Relaxed surfaces of AlGeO3 (P-31m)

Miller indices refer to the conventional cell with roughly a = 4.8 Å, c = 5.8 Å. A slab's termination, or an adsorbate's site, needn't be the most stable one. Unless it was free, the lattice is the bulk crystal's, which may come from another functional.

A (10-10) slab (4 Al, 4 Ge and 12 O atoms), relaxed in r2SCAN:
20
Lattice="4.8214 0 0 0 5.7852 0 0 0 20.9733" pbc="T T F"
O 1.364 1.089 6.899
O 3.457 4.697 6.899
Al 0 0 7.236
Ge 2.272 1.683 8.297
Ge 2.55 4.102 8.297
O 3.962 1.047 8.41
O 0.859 4.738 8.41
O 1.536 1.052 9.816
O 3.285 4.733 9.816
Al 0 0 9.866
Al 2.411 0 11.108
O 3.947 1.052 11.157
O 0.875 4.733 11.157
O 1.552 1.047 12.564
O 3.27 4.738 12.564
Ge 4.682 1.683 12.677
Ge 0.139 4.102 12.677
Al 2.411 0 13.738
O 3.775 1.089 14.074
O 1.047 4.697 14.074

A (10-10) slab with OH added as an adsorbate (8 Al, 8 Ge, 1 H and 25 O atoms, net moment 1 μB), relaxed in r2SCAN with the first 20 atoms held:
42
Lattice="4.8214 5.7852 0 -4.8214 5.7852 0 0 0 20.9733" pbc="T T F"
O -1.364 4.697 5.649
O 3.457 4.697 5.649
O -3.457 6.874 5.649
O 1.364 6.874 5.649
Al 0 0 5.986
Al 0 5.785 5.986
Ge -2.272 4.102 7.047
Ge 2.55 4.102 7.047
Ge -2.55 7.468 7.047
Ge 2.272 7.468 7.047
O -0.859 1.047 7.16
O 0.859 4.738 7.16
O -0.859 6.832 7.16
O 0.859 10.524 7.16
Al 0 0 8.616
O -1.536 4.733 8.566
O 3.285 4.733 8.566
Al 0 5.785 8.616
O -3.285 6.837 8.566
O 1.536 6.837 8.566
Al 2.412 5.787 9.848
O -0.852 1.042 9.924
O 0.854 4.754 9.926
Al -2.411 5.787 9.923
O -0.878 6.841 9.868
O 0.874 10.518 9.877
O 3.211 4.728 11.281
O 1.598 6.87 11.274
Ge -0.079 7.479 11.321
Ge 0.074 9.904 11.349
Ge -0.111 1.679 11.449
O -1.549 4.808 11.391
O -3.264 6.784 11.41
Ge 0.118 4.125 11.456
Al 2.413 5.807 12.486
Al -2.443 5.731 12.71
O -0.988 7.055 12.749
O 1.023 4.775 12.83
O 3.785 6.859 12.826
O 0.927 10.381 12.755
O -2.044 5.557 14.401
H -1.587 6.268 14.856

A (10-10) slab with OH added as an adsorbate (8 Al, 8 Ge, 1 H and 25 O atoms, net moment 1 μB), relaxed in r2SCAN with the first 20 atoms held:
42
Lattice="4.8214 5.7852 0 -4.8214 5.7852 0 0 0 20.9733" pbc="T T F"
O -1.364 4.697 5.649
O 3.457 4.697 5.649
O -3.457 6.874 5.649
O 1.364 6.874 5.649
Al 0 0 5.986
Al 0 5.785 5.986
Ge -2.272 4.102 7.047
Ge 2.55 4.102 7.047
Ge -2.55 7.468 7.047
Ge 2.272 7.468 7.047
O -0.859 1.047 7.16
O 0.859 4.738 7.16
O -0.859 6.832 7.16
O 0.859 10.524 7.16
Al 0 0 8.616
O -1.536 4.733 8.566
O 3.285 4.733 8.566
Al 0 5.785 8.616
O -3.285 6.837 8.566
O 1.536 6.837 8.566
O -0.869 1.042 9.914
O 0.859 4.74 9.923
Al -2.409 5.786 9.904
Al 2.407 5.782 9.852
O -0.868 6.835 9.89
O 0.879 10.514 9.872
O 3.252 4.715 11.286
O -3.28 6.792 11.332
O 1.605 6.834 11.305
Ge 0.101 9.853 11.332
Ge -0.125 1.682 11.421
Ge 0.107 4.123 11.449
O -1.56 4.795 11.395
Ge -0.092 7.45 11.384
Al 2.421 5.759 12.488
O -3.745 4.496 12.749
Al -2.419 5.882 12.653
O 1.055 4.69 12.83
O 3.833 6.795 12.841
O -0.957 6.939 12.79
H -4.221 6.49 14.061
O -3.296 6.209 14.187

A (10-10) slab (8 Al, 8 Ge and 24 O atoms), relaxed in HSE06+D4 with the first 20 atoms held:
40
Lattice="4.8214 5.7852 0 -4.8214 5.7852 0 0 0 20.9733" pbc="T T F"
O -1.364 4.697 5.649
O 3.457 4.697 5.649
O -3.457 6.874 5.649
O 1.364 6.874 5.649
Al 0 0 5.986
Al 0 5.785 5.986
Ge -2.272 4.102 7.047
Ge 2.55 4.102 7.047
Ge -2.55 7.468 7.047
Ge 2.272 7.468 7.047
O -0.859 1.047 7.16
O 0.859 4.738 7.16
O -0.859 6.832 7.16
O 0.859 10.524 7.16
Al 0 0 8.616
O -1.536 4.733 8.566
O 3.285 4.733 8.566
Al 0 5.785 8.616
O -3.285 6.837 8.566
O 1.536 6.837 8.566
Al -2.411 5.785 9.846
Al 2.411 5.785 9.846
O -0.877 1.052 9.895
O -3.944 4.733 9.895
O 0.877 4.733 9.895
O -0.877 6.837 9.895
O -1.546 4.74 11.294
O 3.275 4.74 11.294
O -3.275 6.831 11.294
O 1.546 6.831 11.294
Ge -0.139 1.683 11.404
Ge 0.139 4.102 11.404
Ge -0.139 7.468 11.404
Ge 0.139 9.888 11.404
Al -2.411 5.785 12.459
Al 2.411 5.785 12.459
O -3.77 4.696 12.794
O 1.052 4.696 12.794
O -1.052 6.875 12.794
O 3.77 6.875 12.794

A (10-10) slab with OH added as an adsorbate (8 Al, 8 Ge, 1 H and 25 O atoms, net moment 1 μB), relaxed in HSE06+D4 with the first 20 atoms held:
42
Lattice="4.8214 5.7852 0 -4.8214 5.7852 0 0 0 20.9733" pbc="T T F"
O -1.364 4.697 5.649
O 3.457 4.697 5.649
O -3.457 6.874 5.649
O 1.364 6.874 5.649
Al 0 0 5.986
Al 0 5.785 5.986
Ge -2.272 4.102 7.047
Ge 2.55 4.102 7.047
Ge -2.55 7.468 7.047
Ge 2.272 7.468 7.047
O -0.859 1.047 7.16
O 0.859 4.738 7.16
O -0.859 6.832 7.16
O 0.859 10.524 7.16
Al 0 0 8.616
O -1.536 4.733 8.566
O 3.285 4.733 8.566
Al 0 5.785 8.616
O -3.285 6.837 8.566
O 1.536 6.837 8.566
Al 2.407 5.784 9.837
O -0.874 1.048 9.895
O -3.941 4.728 9.859
O 0.864 4.738 9.906
Al -2.408 5.785 9.883
O -0.87 6.835 9.875
O 3.262 4.725 11.265
O -3.285 6.794 11.301
O 1.594 6.834 11.286
Ge 0.101 9.846 11.306
Ge -0.123 1.688 11.385
Ge 0.112 4.125 11.42
O -1.55 4.793 11.362
Ge -0.1 7.454 11.363
Al 2.421 5.763 12.454
Al -2.415 5.875 12.599
O -3.728 4.495 12.714
O 1.065 4.686 12.794
O 3.832 6.806 12.804
O -0.979 6.939 12.76
H 0.511 0.667 13.922
O -3.397 6.148 14.103
